Relaxed structures from a DFT study of interstitial H in HfO2 (P21/c)

They can include metastable forms, forms that only their symmetry keeps from distorting, and reference structures, such as a clean host or a free molecule. Many lattices were held, and may come from another functional. Learned potentials proposed many of the starting structures, and made any amorphous part.

A supercell with the defect (1 H, 32 Hf and 64 O atoms, charge -1), relaxed in r2SCAN:
97
Lattice="1.7293 0 -10.4475 9.3624 0 5.2101 -5.1136 -10.3633 0.0068" pbc="T T T"
O -1.304 -8.648 -9.632
Hf 0.44 -2.38 -9.324
Hf -2.492 -10.148 -8.911
O 4.346 -0.89 -8.668
O -0.808 -6.086 -8.624
H 2.71 -2.905 -8.327
O 1.056 -9.04 -7.952
O 0.839 -3.917 -7.903
O 1.526 -6.535 -7.716
O 1.452 -1.246 -7.707
O -1.751 -9.508 -7.018
O 3.29 -4.5 -6.87
Hf 5.095 -0.227 -6.77
Hf -0.037 -5.413 -6.73
Hf 5.093 -5.432 -6.73
Hf 2.194 -2.811 -6.429
Hf 2.188 -7.997 -6.317
Hf 7.31 -2.81 -6.306
O 3.927 -1.753 -6.09
O 3.953 -6.992 -6.05
O -1.223 -6.928 -6.012
O 0.611 -9.115 -5.339
O 5.74 -9.126 -5.327
O 0.605 -3.929 -5.325
O 5.737 -3.932 -5.344
O 1.108 -6.454 -5.113
O 6.225 -6.446 -5.107
O 6.214 -1.257 -5.131
O 1.107 -1.245 -5.123
O 2.92 -3.43 -4.452
O -2.196 -8.637 -4.401
O 2.917 -8.637 -4.406
O 8.045 -3.456 -4.414
Hf 4.631 -2.379 -4.165
Hf -0.466 -7.555 -4.131
Hf 4.649 -7.567 -4.135
Hf -0.436 -2.379 -4.144
Hf -3.371 -10.148 -3.698
Hf 1.743 -10.149 -3.701
Hf 6.87 -4.961 -3.698
Hf 1.768 -4.943 -3.742
O 3.485 -6.046 -3.452
O -1.625 -6.042 -3.404
O 8.56 -0.868 -3.433
O 3.484 -0.849 -3.446
O 0.171 -9.016 -2.722
O 5.295 -9.01 -2.719
O 0.192 -3.847 -2.711
O 5.292 -3.835 -2.747
O 0.683 -6.504 -2.496
O 5.775 -6.511 -2.495
O 0.689 -1.337 -2.506
O 5.784 -1.331 -2.512
O 2.537 -4.281 -1.905
O -2.614 -9.496 -1.802
O 2.469 -9.475 -1.802
O 7.565 -4.355 -1.783
Hf -0.871 -5.388 -1.501
Hf 4.221 -5.387 -1.538
Hf 4.231 -0.204 -1.539
Hf 9.301 -0.198 -1.52
Hf 1.312 -7.958 -1.074
Hf 6.425 -7.992 -1.088
Hf 1.355 -2.827 -1.102
Hf 6.443 -2.81 -1.105
O -2.061 -6.901 -0.801
O 3.039 -6.881 -0.803
O 3.055 -1.703 -0.826
O 8.153 -1.725 -0.816
O -0.241 -9.098 -0.11
O 4.852 -9.095 -0.107
O -0.215 -3.881 -0.084
O 4.916 -3.927 -0.134
O 0.24 -6.389 0.128
O 5.355 -6.433 0.117
O 0.277 -1.262 0.116
O 5.367 -1.252 0.099
O 2.288 -3.657 0.603
O 2.062 -8.623 0.819
O 7.187 -3.445 0.816
Hf -1.305 -7.531 1.099
Hf 3.782 -7.532 1.102
Hf 3.81 -2.386 1.054
Hf 0.902 -10.15 1.526
Hf 6.017 -4.959 1.524
Hf 0.925 -4.825 1.606
O 2.615 -6.044 1.835
O 7.744 -0.861 1.789
O 4.43 -9.026 2.505
O 4.437 -3.853 2.501
O 4.947 -6.525 2.727
O 4.943 -1.342 2.712
O 1.628 -9.526 3.43
O 6.759 -4.313 3.425
Hf 8.479 -0.231 3.695
Hf 5.582 -7.998 4.142
O 7.311 -1.731 4.423

A supercell with the defect (1 H, 32 Hf and 64 O atoms, charge -1), relaxed in HSE06:
97
Lattice="1.7293 0 -10.4475 9.3624 0 5.2101 -5.1136 -10.3633 0.0068" pbc="T T T"
O -1.294 -8.663 -9.649
Hf 0.447 -2.383 -9.321
Hf -2.487 -10.145 -8.912
O 4.341 -0.9 -8.653
O -0.82 -6.104 -8.604
H 2.674 -2.893 -8.365
O 1.067 -9.044 -7.959
O 0.843 -3.93 -7.905
O 1.512 -6.538 -7.704
O 1.444 -1.245 -7.697
O -1.74 -9.492 -7.035
O 3.308 -4.473 -6.903
Hf 5.092 -0.228 -6.77
Hf -0.041 -5.413 -6.729
Hf 5.092 -5.433 -6.732
Hf 2.197 -2.813 -6.434
Hf 2.191 -7.998 -6.315
Hf 7.319 -2.81 -6.304
O 3.915 -1.739 -6.077
O 3.937 -6.966 -6.029
O -1.236 -6.912 -5.991
O 5.75 -3.931 -5.353
O 0.623 -9.115 -5.346
O 5.751 -9.121 -5.336
O 0.617 -3.925 -5.331
O 1.095 -6.454 -5.102
O 6.214 -6.447 -5.1
O 6.202 -1.26 -5.123
O 1.093 -1.245 -5.113
O 2.933 -3.451 -4.475
O -2.185 -8.656 -4.419
O 2.929 -8.655 -4.423
O 8.06 -3.474 -4.431
Hf 4.626 -2.381 -4.167
Hf -0.471 -7.556 -4.13
Hf 4.644 -7.565 -4.134
Hf -0.44 -2.379 -4.142
Hf 1.75 -10.152 -3.701
Hf -3.367 -10.148 -3.698
Hf 6.876 -4.96 -3.699
Hf 1.771 -4.941 -3.74
O -1.636 -6.06 -3.385
O 3.472 -6.063 -3.431
O 3.473 -0.869 -3.429
O 8.552 -0.887 -3.413
O 5.302 -3.837 -2.756
O 0.181 -9.021 -2.73
O 5.307 -9.011 -2.728
O 0.205 -3.85 -2.718
O 0.671 -6.506 -2.485
O 5.763 -6.509 -2.486
O 0.679 -1.336 -2.497
O 5.774 -1.33 -2.503
O 2.547 -4.264 -1.918
O -2.603 -9.481 -1.818
O 2.48 -9.461 -1.818
O 7.574 -4.339 -1.8
Hf -0.875 -5.391 -1.501
Hf 4.216 -5.388 -1.537
Hf 4.227 -0.205 -1.539
Hf 9.297 -0.2 -1.519
Hf 1.317 -7.962 -1.074
Hf 6.429 -7.993 -1.088
Hf 1.361 -2.825 -1.101
Hf 6.447 -2.811 -1.105
O -2.072 -6.884 -0.781
O 3.03 -6.867 -0.788
O 3.047 -1.689 -0.808
O 8.142 -1.709 -0.797
O -0.229 -9.096 -0.118
O 4.863 -9.093 -0.116
O -0.204 -3.879 -0.094
O 4.925 -3.924 -0.142
O 0.227 -6.391 0.136
O 5.344 -6.434 0.126
O 0.268 -1.258 0.123
O 5.356 -1.253 0.108
O 2.293 -3.66 0.598
O 2.074 -8.641 0.802
O 7.199 -3.464 0.797
Hf -1.31 -7.529 1.102
Hf 3.778 -7.531 1.101
Hf 3.808 -2.384 1.056
Hf 0.906 -10.149 1.527
Hf 6.021 -4.958 1.524
Hf 0.927 -4.822 1.598
O 2.608 -6.057 1.846
O 7.733 -0.879 1.809
O 4.442 -9.028 2.497
O 4.451 -3.854 2.492
O 4.937 -6.524 2.735
O 4.935 -1.34 2.722
O 1.64 -9.507 3.413
O 6.771 -4.298 3.408
Hf 8.475 -0.231 3.696
Hf 5.588 -8 4.142
O 7.303 -1.715 4.444

A supercell with the defect (1 H, 32 Hf and 64 O atoms, charge -1), relaxed in PBEsol:
97
Lattice="1.7293 0 -10.4475 9.3624 0 5.2101 -5.1136 -10.3633 0.0068" pbc="T T T"
O -1.3 -8.651 -9.636
Hf 0.47 -2.383 -9.314
Hf -2.493 -10.139 -8.91
O 4.339 -0.898 -8.66
O -0.811 -6.093 -8.617
H 2.622 -2.886 -8.412
O 1.057 -9.039 -7.949
O 0.823 -3.927 -7.889
O 1.528 -6.533 -7.715
O 1.459 -1.235 -7.695
O -1.744 -9.502 -7.022
O 3.31 -4.456 -6.909
Hf 5.097 -0.234 -6.767
Hf -0.037 -5.423 -6.723
Hf 5.098 -5.428 -6.737
Hf 2.181 -2.812 -6.426
Hf 2.187 -8.001 -6.316
Hf 7.318 -2.813 -6.301
O 3.917 -1.748 -6.085
O 3.94 -6.968 -6.043
O -1.228 -6.933 -6.007
O 0.616 -9.118 -5.336
O 5.739 -9.121 -5.326
O 0.607 -3.928 -5.322
O 5.742 -3.931 -5.343
O 1.106 -6.453 -5.111
O 6.226 -6.443 -5.111
O 6.213 -1.258 -5.131
O 1.105 -1.248 -5.12
O 2.924 -3.439 -4.463
O -2.192 -8.643 -4.403
O 2.925 -8.639 -4.41
O 8.059 -3.46 -4.414
Hf 4.634 -2.375 -4.166
Hf -0.463 -7.555 -4.129
Hf 4.654 -7.558 -4.135
Hf -0.436 -2.375 -4.138
Hf -3.373 -10.145 -3.696
Hf 1.75 -10.149 -3.702
Hf 6.873 -4.955 -3.7
Hf 1.765 -4.939 -3.738
O -1.628 -6.046 -3.403
O 3.48 -6.049 -3.443
O 3.479 -0.856 -3.44
O 8.567 -0.873 -3.427
O 0.174 -9.02 -2.72
O 5.296 -9.008 -2.717
O 0.195 -3.848 -2.71
O 5.292 -3.836 -2.747
O 0.682 -6.508 -2.497
O 5.775 -6.513 -2.498
O 0.688 -1.339 -2.504
O 5.785 -1.334 -2.515
O 2.54 -4.281 -1.9
O -2.61 -9.496 -1.803
O 2.472 -9.475 -1.806
O 7.563 -4.361 -1.781
Hf -0.87 -5.396 -1.504
Hf 4.225 -5.394 -1.537
Hf 4.235 -0.21 -1.539
Hf 9.3 -0.202 -1.515
Hf 1.309 -7.966 -1.075
Hf 6.421 -7.999 -1.088
Hf 1.356 -2.829 -1.099
Hf 6.441 -2.816 -1.106
O -2.064 -6.9 -0.798
O 3.037 -6.882 -0.802
O 3.055 -1.703 -0.822
O 8.151 -1.726 -0.811
O -0.24 -9.1 -0.108
O 4.853 -9.097 -0.103
O -0.216 -3.888 -0.09
O 4.916 -3.928 -0.132
O 0.238 -6.391 0.127
O 5.354 -6.434 0.115
O 0.284 -1.256 0.114
O 5.368 -1.251 0.098
O 2.287 -3.649 0.615
O 2.066 -8.627 0.816
O 7.19 -3.447 0.813
Hf -1.304 -7.528 1.1
Hf 3.782 -7.526 1.102
Hf 3.815 -2.381 1.057
Hf 0.9 -10.145 1.527
Hf 6.015 -4.955 1.522
Hf 0.911 -4.826 1.595
O 2.611 -6.043 1.832
O 7.741 -0.863 1.796
O 4.432 -9.024 2.508
O 4.445 -3.851 2.502
O 4.945 -6.524 2.725
O 4.945 -1.341 2.713
O 1.634 -9.52 3.427
O 6.765 -4.313 3.421
Hf 8.481 -0.236 3.699
Hf 5.579 -8.003 4.14
O 7.315 -1.73 4.433

A supercell with the defect (1 H, 32 Hf and 64 O atoms, charge -1), relaxed in RPBE:
97
Lattice="1.7293 0 -10.4475 9.3624 0 5.2101 -5.1136 -10.3633 0.0068" pbc="T T T"
O -1.323 -8.619 -9.6
Hf 0.445 -2.377 -9.324
Hf -2.496 -10.149 -8.908
O -0.789 -6.054 -8.657
O 4.359 -0.87 -8.696
H 2.717 -2.908 -8.325
O 1.04 -9.035 -7.942
O 0.823 -3.903 -7.893
O 1.542 -6.534 -7.728
O 1.463 -1.245 -7.713
O -1.772 -9.541 -6.985
O 3.266 -4.524 -6.836
Hf 5.098 -0.229 -6.769
Hf -0.036 -5.417 -6.728
Hf 5.093 -5.428 -6.73
Hf 2.186 -2.809 -6.425
Hf 2.186 -7.996 -6.317
Hf 7.306 -2.809 -6.306
O 3.977 -7.027 -6.084
O 3.949 -1.785 -6.119
O -1.201 -6.966 -6.048
O 0.596 -9.119 -5.329
O 5.726 -9.133 -5.316
O 0.588 -3.934 -5.316
O 5.722 -3.934 -5.333
O 1.122 -6.452 -5.124
O 6.241 -6.441 -5.117
O 6.23 -1.252 -5.141
O 1.123 -1.242 -5.134
O -2.219 -8.6 -4.366
O 2.894 -8.599 -4.373
O 2.896 -3.392 -4.419
O 8.024 -3.42 -4.381
Hf 4.635 -2.376 -4.165
Hf -0.462 -7.554 -4.131
Hf 4.654 -7.568 -4.137
Hf -0.432 -2.378 -4.143
Hf -3.374 -10.148 -3.697
Hf 1.739 -10.146 -3.701
Hf 6.866 -4.959 -3.698
Hf 1.766 -4.943 -3.744
O 3.511 -6.012 -3.49
O 3.508 -0.811 -3.48
O 8.582 -0.83 -3.469
O -1.602 -6.005 -3.441
O 0.156 -9.007 -2.71
O 5.277 -9.007 -2.707
O 0.177 -3.843 -2.702
O 5.279 -3.83 -2.737
O 0.7 -6.505 -2.507
O 5.791 -6.517 -2.506
O 0.703 -1.341 -2.516
O 5.799 -1.334 -2.523
O 2.521 -4.312 -1.884
O -2.636 -9.531 -1.769
O 2.443 -9.508 -1.767
O 7.543 -4.391 -1.747
Hf -0.867 -5.387 -1.502
Hf 4.227 -5.388 -1.541
Hf 4.235 -0.203 -1.539
Hf 9.302 -0.195 -1.519
Hf 1.305 -7.955 -1.072
Hf 6.419 -7.993 -1.086
Hf 1.351 -2.83 -1.102
Hf 6.441 -2.809 -1.104
O 8.177 -1.761 -0.852
O 3.076 -1.733 -0.86
O -2.037 -6.936 -0.837
O 3.058 -6.909 -0.833
O -0.256 -9.103 -0.099
O 4.834 -9.099 -0.094
O -0.23 -3.888 -0.074
O 4.907 -3.932 -0.126
O 0.256 -6.383 0.121
O 5.368 -6.43 0.108
O 0.297 -1.264 0.109
O 5.382 -1.248 0.089
O 2.286 -3.655 0.612
O 2.039 -8.59 0.853
O 7.164 -3.406 0.852
Hf -1.301 -7.531 1.097
Hf 3.784 -7.53 1.104
Hf 3.814 -2.387 1.052
Hf 0.898 -10.149 1.526
Hf 6.013 -4.959 1.525
Hf 0.918 -4.827 1.613
O 2.626 -6.021 1.816
O 7.768 -0.824 1.754
O 4.415 -9.02 2.517
O 4.42 -3.85 2.512
O 4.962 -6.525 2.717
O 4.958 -1.347 2.701
O 1.605 -9.562 3.464
O 6.737 -4.349 3.46
Hf 8.482 -0.232 3.694
Hf 5.578 -7.999 4.143
O 7.333 -1.766 4.388
